Relaxed surfaces of Ni5Si2 (P4/mmm)

Miller indices refer to the conventional cell with roughly a = 3.6 Å, c = 6.1 Å. A slab's termination, or an adsorbate's site, needn't be the most stable one. Unless it was free, the lattice is the bulk crystal's, which may come from another functional.

A (112) slab (30 Ni and 12 Si atoms), relaxed in r2SCAN:
42
Lattice="5.0612 0 0 0 7.9066 0 0 0 23.8724" pbc="T T F"
Ni 0 4.97 6.925
Si 2.531 1.012 7.007
Si 2.531 4.934 7.048
Ni 1.272 2.954 7.204
Ni 3.79 2.954 7.204
Ni 1.339 6.953 7.174
Ni 3.723 6.953 7.174
Ni 1.258 1.001 8.896
Ni 3.803 1.001 8.896
Si 0 7.02 8.949
Ni 1.236 5.079 9.01
Ni 3.825 5.079 9.01
Si 0 3.012 9.179
Ni 2.531 3.027 9.215
Si 2.531 5.362 10.835
Ni 1.264 7.249 10.818
Ni 3.797 7.249 10.818
Ni 0 1.426 10.998
Si 2.531 1.416 10.979
Ni 1.248 3.526 11.156
Ni 3.813 3.526 11.156
Ni 1.283 5.615 12.716
Ni 3.778 5.615 12.716
Si 0 7.725 12.893
Ni 2.531 7.715 12.874
Si 0 3.779 13.038
Ni 1.266 1.892 13.054
Ni 3.795 1.892 13.054
Ni 0 6.114 14.657
Si 2.531 6.129 14.694
Si 2.531 2.121 14.924
Ni 1.295 4.062 14.862
Ni 3.766 4.062 14.862
Ni 1.272 0.234 14.976
Ni 3.789 0.234 14.976
Ni 1.192 2.188 16.698
Ni 3.869 2.188 16.698
Ni 1.259 6.188 16.668
Ni 3.802 6.188 16.668
Si 0 4.207 16.824
Si 0 0.223 16.866
Ni 2.531 4.172 16.948

A (100) slab (40 Ni and 16 Si atoms), relaxed in r2SCAN:
56
Lattice="3.5788 0 0 0 12.149 0 0 0 28.2951" pbc="T T F"
Ni 0 4.715 7.072
Ni 0 7.435 7.072
Si 1.789 6.075 7.21
Si 0 2.958 8.581
Si 0 9.191 8.581
Ni 1.789 4.326 8.789
Ni 1.789 7.823 8.789
Ni 0 0 8.898
Ni 1.789 1.667 8.92
Ni 1.789 10.482 8.92
Ni 0 6.075 9.005
Ni 0 4.29 10.548
Ni 0 7.86 10.548
Si 1.789 0 10.589
Ni 0 1.71 10.575
Si 1.789 6.075 10.588
Ni 0 10.439 10.575
Ni 0 0 12.307
Ni 0 6.075 12.255
Ni 1.789 1.649 12.367
Si 0 3.029 12.405
Ni 1.789 4.415 12.351
Ni 1.789 7.734 12.351
Si 0 9.12 12.405
Ni 1.789 10.5 12.367
Ni 0 4.486 14.137
Si 1.789 6.075 14.131
Ni 0 7.663 14.137
Si 1.789 0 14.164
Ni 0 1.588 14.158
Ni 0 10.561 14.158
Ni 1.789 1.659 15.944
Si 0 3.045 15.89
Ni 1.789 4.426 15.928
Ni 1.789 7.723 15.928
Si 0 9.104 15.89
Ni 1.789 10.49 15.944
Ni 0 0 16.04
Ni 0 6.075 15.988
Si 1.789 0 17.707
Ni 0 1.785 17.747
Ni 0 4.365 17.72
Si 1.789 6.075 17.706
Ni 0 7.784 17.72
Ni 0 10.364 17.747
Ni 0 0 19.29
Ni 1.789 4.407 19.375
Ni 0 6.075 19.397
Ni 1.789 7.742 19.375
Ni 1.789 1.748 19.506
Ni 1.789 10.401 19.506
Si 0 3.116 19.714
Si 0 9.033 19.714
Si 1.789 0 21.085
Ni 0 1.36 21.224
Ni 0 10.789 21.224

A (101) slab (40 Ni and 16 Si atoms), relaxed in r2SCAN:
56
Lattice="3.5788 0 0 0 14.1007 0 0 0 26.3138" pbc="T T F"
Ni 0 0.132 7.149
Ni 0 11.965 7.77
Ni 0 5.05 7.872
Ni 1.789 1.443 8.028
Ni 1.789 8.427 7.987
Si 0 2.747 8.338
Si 0 9.705 8.374
Si 1.789 13.242 8.581
Si 1.789 6.18 8.712
Ni 1.789 10.854 9.128
Ni 1.789 3.839 9.159
Ni 0 7.508 9.317
Ni 0 0.586 9.438
Ni 0 12.288 10.1
Ni 0 5.206 10.216
Ni 0 2.872 10.707
Ni 0 9.955 10.701
Ni 1.789 13.717 10.93
Ni 1.789 6.663 10.99
Si 0 0.811 11.646
Si 1.789 4.297 11.631
Si 0 7.875 11.564
Si 1.789 11.364 11.569
Ni 1.789 2.011 12.329
Ni 1.789 9.061 12.281
Ni 0 5.786 12.521
Ni 0 12.789 12.451
Ni 0 3.432 13.154
Ni 0 10.453 13.16
Ni 0 8.099 13.793
Ni 0 1.096 13.863
Ni 1.789 4.824 14.033
Ni 1.789 11.873 13.984
Si 1.789 2.521 14.745
Si 0 6.009 14.75
Si 1.789 9.587 14.683
Si 0 13.074 14.668
Ni 1.789 7.222 15.324
Ni 1.789 0.168 15.384
Ni 0 3.93 15.613
Ni 0 11.013 15.607
Ni 0 8.679 16.097
Ni 0 1.596 16.213
Ni 0 13.299 16.876
Ni 0 6.377 16.997
Ni 1.789 3.031 17.186
Ni 1.789 10.045 17.155
Si 1.789 7.705 17.601
Si 1.789 0.642 17.733
Si 0 4.18 17.94
Si 0 11.137 17.975
Ni 1.789 5.458 18.327
Ni 1.789 12.441 18.285
Ni 0 8.834 18.442
Ni 0 1.92 18.543
Ni 0 13.752 19.164

A (312) slab (50 Ni and 20 Si atoms), relaxed in r2SCAN:
70
Lattice="7.9066 0 0 1.4272 9.2787 0 0 0 23.6179" pbc="T T F"
Ni 3.036 8.833 7.145
Ni 1.95 1.967 7.213
Si 2.44 4.212 7.227
Ni 6.472 6.56 7.153
Ni 2.565 6.464 7.251
Si 6.274 4.311 7.372
Ni 4.21 2.813 7.771
Si 8.535 7.345 7.834
Ni 7.606 2.656 7.949
Ni 8.375 5.056 7.989
Ni 3.603 0.439 8.051
Ni 4.372 5.18 8.09
Si 4.612 7.446 8.202
Ni 7.527 0.241 8.261
Si 5.626 1.223 8.857
Ni 6.782 8.235 8.992
Si 1.616 0.946 9.245
Ni 1.768 3.301 9.226
Ni 2.544 7.895 9.265
Ni 6.337 5.795 9.377
Ni 5.829 3.399 9.476
Si 3.79 4.113 10.048
Ni 3.701 1.834 10.094
Ni 8.431 6.648 10.053
Ni 7.538 1.806 10.225
Si 7.864 4.254 10.258
Ni 4.161 6.331 10.331
Ni 4.702 8.697 10.3
Ni 5.395 0.355 11.084
Ni 2.025 4.825 11.252
Si 2.304 7.069 11.347
Si 6.274 7.228 11.296
Ni 1.155 0.03 11.36
Ni 1.714 2.379 11.437
Ni 5.678 4.782 11.463
Ni 3.848 3.251 12.155
Ni 7.812 5.654 12.181
Si 3.253 0.805 12.322
Si 7.223 0.964 12.271
Ni 8.371 8.002 12.258
Ni 7.502 3.208 12.366
Ni 4.132 7.678 12.534
Ni 5.365 1.702 13.287
Ni 6.252 8.614 13.318
Si 1.663 3.778 13.36
Ni 1.988 6.227 13.393
Ni 5.826 6.199 13.524
Ni 1.096 1.385 13.565
Si 5.737 3.92 13.57
Ni 3.698 4.634 14.142
Ni 3.189 2.238 14.241
Ni 6.983 0.138 14.353
Ni 7.758 4.732 14.392
Si 7.911 7.087 14.373
Ni 4.172 9.077 14.626
Si 3.9 6.81 14.761
Si 4.914 0.587 15.416
Ni 1.999 7.791 15.357
Ni 5.154 2.853 15.528
Ni 1.151 2.977 15.629
Ni 5.923 7.593 15.567
Ni 1.92 5.376 15.669
Si 0.991 0.688 15.784
Ni 5.317 5.22 15.847
Si 3.253 3.722 16.245
Ni 6.962 1.569 16.367
Si 7.087 3.821 16.391
Ni 7.576 6.066 16.405
Ni 3.054 1.473 16.465
Ni 7.918 8.478 16.473

A (211) slab (70 Ni and 28 Si atoms), relaxed in r2SCAN with the first 40 atoms held:
98
Lattice="7.9066 0 0 -1.8125 12.7158 0 0 0 24.8136" pbc="T T F"
Ni 2.08 1.589 10.438
Ni 5.127 7.947 10.438
Ni 5.827 1.432 10.506
Ni 0.968 7.79 10.506
Si 2.333 3.798 10.859
Si 6.287 3.798 10.859
Si 1.427 10.156 10.859
Si 5.381 10.156 10.859
Ni 6.746 6.164 11.212
Ni 1.887 12.522 11.212
Ni 2.587 6.007 11.28
Ni 5.634 12.364 11.28
Ni 0 2.014 11.633
Ni 3.047 8.372 11.633
Ni 0.46 4.38 11.986
Ni 3.507 10.738 11.986
Ni 4.207 4.223 12.054
Ni -0.652 10.581 12.054
Si 1.62 0.231 12.407
Si 5.573 0.231 12.407
Si 0.714 6.589 12.407
Si 4.667 6.589 12.407
Ni 5.827 2.439 12.828
Ni 2.08 2.597 12.76
Ni 0.968 8.797 12.828
Ni 5.127 8.955 12.76
Ni 6.287 4.805 13.181
Ni 1.427 11.163 13.181
Ni 3.699 0.813 13.533
Ni 6.746 7.171 13.533
Ni 7.447 0.656 13.602
Ni 2.587 7.014 13.602
Si 0 3.022 13.954
Si 3.953 3.022 13.954
Si -0.906 9.38 13.954
Si 3.047 9.38 13.954
Ni 0.46 5.387 14.307
Ni 3.507 11.745 14.307
Ni 4.207 5.23 14.376
Ni -0.652 11.588 14.376
Ni 6.057 12.107 6.97
Ni 0.232 1.992 7.46
Ni 3.454 8.666 7.518
Si 4.013 10.869 7.603
Si 0.789 4.356 7.717
Ni 5.783 9.26 7.99
Si -0.192 10.83 7.961
Ni 1.891 0.409 8.101
Si 4.744 4.521 8.067
Ni 5.945 0.36 8.231
Ni 2.416 2.768 8.227
Ni 4.909 6.838 8.172
Ni 1.014 6.614 8.282
Ni 6.174 2.847 8.514
Ni 1.263 9.128 8.487
Ni 2.003 11.488 8.672
Ni 6.838 5.185 8.79
Ni 2.716 5.06 8.906
Si 3.93 0.999 9.083
Si -0.936 7.427 9.056
Ni 5.683 11.395 9.097
Si -0.019 0.982 9.426
Si 2.975 7.391 9.38
Ni 3.481 9.759 9.632
Ni 0.41 3.342 9.68
Ni 4.196 3.132 9.835
Ni -0.645 9.515 9.874
Ni -0.098 11.887 10.124
Ni 4.727 5.538 10.162
Ni 1.525 1.291 14.689
Ni 4.606 7.64 14.651
Ni 2.073 3.662 14.94
Ni 5.137 10.045 14.979
Ni 1.017 9.835 15.133
Ni 5.852 3.418 15.182
Si 6.359 5.787 15.433
Si 1.446 12.195 15.388
Ni 3.651 1.783 15.717
Si 5.403 12.178 15.731
Si 2.364 5.751 15.758
Ni 6.618 8.117 15.908
Ni 2.496 7.993 16.023
Ni 7.331 1.689 16.141
Ni 0.165 4.049 16.326
Ni 3.16 10.331 16.3
Ni 0.413 6.564 16.532
Ni 5.201 0.102 16.583
Ni 4.424 6.339 16.642
Ni -0.989 10.409 16.587
Ni 1.348 0.053 16.713
Si 4.59 8.656 16.747
Ni 3.551 3.918 16.824
Si 1.62 2.347 16.853
Si 0.638 8.822 17.097
Si 5.321 2.309 17.211
Ni 5.88 4.512 17.296
Ni 1.195 11.185 17.353
Ni 3.277 1.07 17.844

A (112) slab (20 Ni and 8 Si atoms), relaxed in RPBE:
28
Lattice="5.156 0 0 0 8.0622 0 0 0 20.1066" pbc="T T F"
Si 2.578 0.878 6.946
Ni 1.295 2.859 7.115
Ni 3.861 2.859 7.115
Ni 0 4.917 7.102
Si 2.578 4.888 7.199
Ni 1.355 6.963 7.193
Ni 3.801 6.963 7.193
Ni 1.287 0.981 8.858
Ni 3.87 0.981 8.858
Si 0 7.147 9.008
Si 0 3.121 9.154
Ni 2.578 3.077 9.187
Ni 1.281 5.22 9.205
Ni 3.875 5.22 9.205
Ni 0 1.506 10.92
Ni 1.297 7.426 10.901
Ni 3.859 7.426 10.901
Si 2.578 1.462 10.952
Si 2.578 5.498 11.099
Ni 1.291 3.603 11.248
Ni 3.865 3.603 11.248
Ni 1.223 5.682 12.914
Ni 3.933 5.682 12.914
Si 0 7.757 12.908
Ni 1.283 1.724 12.992
Ni 3.873 1.724 12.992
Ni 2.578 7.728 13.005
Si 0 3.705 13.16

A (112) slab with H added as an adsorbate (1 H, 20 Ni and 8 Si atoms), relaxed in RPBE with the first 14 atoms held:
29
Lattice="5.156 0 0 0 8.0622 0 0 0 20.1066" pbc="T T F"
Si 2.578 0.878 5.696
Ni 1.295 2.859 5.865
Ni 3.861 2.859 5.865
Ni 0 4.917 5.852
Si 2.578 4.888 5.949
Ni 1.355 6.963 5.943
Ni 3.801 6.963 5.943
Ni 1.287 0.981 7.608
Ni 3.87 0.981 7.608
Si 0 7.147 7.758
Si 0 3.121 7.904
Ni 2.578 3.077 7.937
Ni 1.281 5.22 7.955
Ni 3.875 5.22 7.955
Ni 1.305 7.421 9.645
Ni 3.851 7.421 9.645
Ni 0 1.494 9.697
Si 2.578 1.46 9.71
Si 2.578 5.492 9.837
Ni 1.291 3.597 9.992
Ni 3.865 3.597 9.992
Ni 1.226 5.709 11.633
Ni 3.93 5.709 11.633
Si 0 7.789 11.629
Ni 1.287 1.767 11.791
Ni 3.869 1.767 11.791
Ni 2.578 7.78 11.814
Si 0 3.736 11.897
H 2.578 1.176 12.763

A (112) slab with H added as an adsorbate (1 H, 20 Ni and 8 Si atoms), relaxed in RPBE with the first 14 atoms held:
29
Lattice="5.156 0 0 0 8.0622 0 0 0 20.1066" pbc="T T F"
Si 2.578 0.878 5.696
Ni 1.295 2.859 5.865
Ni 3.861 2.859 5.865
Ni 0 4.917 5.852
Si 2.578 4.888 5.949
Ni 1.355 6.963 5.943
Ni 3.801 6.963 5.943
Ni 1.287 0.981 7.608
Ni 3.87 0.981 7.608
Si 0 7.147 7.758
Si 0 3.121 7.904
Ni 2.578 3.077 7.937
Ni 1.281 5.22 7.955
Ni 3.875 5.22 7.955
Ni 0 1.503 9.649
Si 2.578 1.449 9.685
Ni 1.296 7.421 9.668
Ni 3.86 7.421 9.668
Si 2.578 5.493 9.858
Ni 1.292 3.595 9.998
Ni 3.864 3.595 9.998
Ni 1.288 1.658 11.703
Ni 3.868 1.658 11.703
Ni 1.228 5.61 11.724
Ni 3.928 5.61 11.724
Si 0 7.699 11.678
Si 0 3.63 11.912
Ni 2.578 7.664 11.863
H 2.578 6.14 12.639

A (112) slab with OH added as an adsorbate (1 H, 20 Ni, 1 O and 8 Si atoms), relaxed in RPBE with the first 14 atoms held:
30
Lattice="5.156 0 0 0 8.0622 0 0 0 20.1066" pbc="T T F"
Si 2.578 0.878 5.696
Ni 1.295 2.859 5.865
Ni 3.861 2.859 5.865
Ni 0 4.917 5.852
Si 2.578 4.888 5.949
Ni 1.355 6.963 5.943
Ni 3.801 6.963 5.943
Ni 1.287 0.981 7.608
Ni 3.87 0.981 7.608
Si 0 7.147 7.758
Si 0 3.121 7.904
Ni 2.578 3.077 7.937
Ni 1.281 5.22 7.955
Ni 3.875 5.22 7.955
Ni 1.306 7.396 9.594
Ni 3.85 7.396 9.594
Si 2.578 1.455 9.74
Ni 0 1.463 9.805
Si 2.578 5.469 9.836
Ni 1.282 3.584 9.985
Ni 3.874 3.584 9.985
Ni 1.229 5.741 11.633
Ni 3.927 5.741 11.633
Si 0 7.802 11.576
Ni 2.578 7.799 11.641
Ni 1.284 1.823 11.904
Ni 3.872 1.823 11.904
Si 0 3.8 11.886
O 2.578 1.923 13.357
H 2.578 2.827 13.715

A (112) slab with OH added as an adsorbate (1 H, 20 Ni, 1 O and 8 Si atoms), relaxed in RPBE with the first 14 atoms held:
30
Lattice="5.156 0 0 0 8.0622 0 0 0 20.1066" pbc="T T F"
Si 2.578 0.878 5.696
Ni 1.295 2.859 5.865
Ni 3.861 2.859 5.865
Ni 0 4.917 5.852
Si 2.578 4.888 5.949
Ni 1.355 6.963 5.943
Ni 3.801 6.963 5.943
Ni 1.287 0.981 7.608
Ni 3.87 0.981 7.608
Si 0 7.147 7.758
Si 0 3.121 7.904
Ni 2.578 3.077 7.937
Ni 1.281 5.22 7.955
Ni 3.875 5.22 7.955
Ni 1.322 7.4 9.615
Ni 3.834 7.4 9.615
Si 2.578 1.448 9.72
Ni 0 1.469 9.761
Si 2.578 5.461 9.832
Ni 1.284 3.579 9.988
Ni 3.871 3.579 9.989
Si 0 7.76 11.543
Ni 1.241 5.721 11.632
Ni 3.915 5.721 11.632
Ni 2.578 7.821 11.775
Ni 1.247 1.807 11.86
Ni 3.91 1.806 11.86
Si 0 3.787 11.898
O 2.578 1.308 13.211
H 2.578 1.191 14.171

A (112) slab with OH added as an adsorbate (1 H, 20 Ni, 1 O and 8 Si atoms), relaxed in RPBE with the first 14 atoms held:
30
Lattice="5.156 0 0 0 8.0622 0 0 0 20.1066" pbc="T T F"
Si 2.578 0.878 5.696
Ni 1.295 2.859 5.865
Ni 3.861 2.859 5.865
Ni 0 4.917 5.852
Si 2.578 4.888 5.949
Ni 1.355 6.963 5.943
Ni 3.801 6.963 5.943
Ni 1.287 0.981 7.608
Ni 3.87 0.981 7.608
Si 0 7.147 7.758
Si 0 3.121 7.904
Ni 2.578 3.077 7.937
Ni 1.281 5.22 7.955
Ni 3.875 5.22 7.955
Ni 1.326 7.413 9.607
Ni 0.052 1.504 9.661
Si 2.559 1.458 9.688
Ni 3.886 7.425 9.7
Si 2.609 5.489 9.833
Ni 1.279 3.629 10.027
Ni 3.873 3.587 10.009
Ni 1.192 5.673 11.57
Si 0.061 7.792 11.641
Ni 3.86 1.65 11.663
Ni 3.882 5.79 11.714
Ni 1.279 1.809 11.785
Ni 2.46 7.763 11.771
Si 5.076 3.683 11.979
O 4.231 4.392 13.359
H 3.384 3.937 13.536

A (112) slab with OH added as an adsorbate (1 H, 20 Ni, 1 O and 8 Si atoms), relaxed in RPBE with the first 14 atoms held:
30
Lattice="5.156 0 0 0 8.0622 0 0 0 20.1066" pbc="T T F"
Si 2.578 0.878 5.696
Ni 1.295 2.859 5.865
Ni 3.861 2.859 5.865
Ni 0 4.917 5.852
Si 2.578 4.888 5.949
Ni 1.355 6.963 5.943
Ni 3.801 6.963 5.943
Ni 1.287 0.981 7.608
Ni 3.87 0.981 7.608
Si 0 7.147 7.758
Si 0 3.121 7.904
Ni 2.578 3.077 7.937
Ni 1.281 5.22 7.955
Ni 3.875 5.22 7.955
Ni 0 1.497 9.624
Ni 1.309 7.421 9.648
Ni 3.848 7.421 9.649
Si 2.579 1.453 9.651
Si 2.578 5.456 9.821
Ni 1.279 3.573 10.075
Ni 3.875 3.571 10.076
Ni 1.287 1.59 11.649
Ni 3.874 1.588 11.649
Ni 1.219 5.623 11.619
Ni 3.946 5.626 11.612
Si 0.004 7.661 11.65
Ni 2.579 7.608 11.8
Si 0 3.62 12.09
O 5.145 3.425 13.781
H 5.112 4.261 14.276
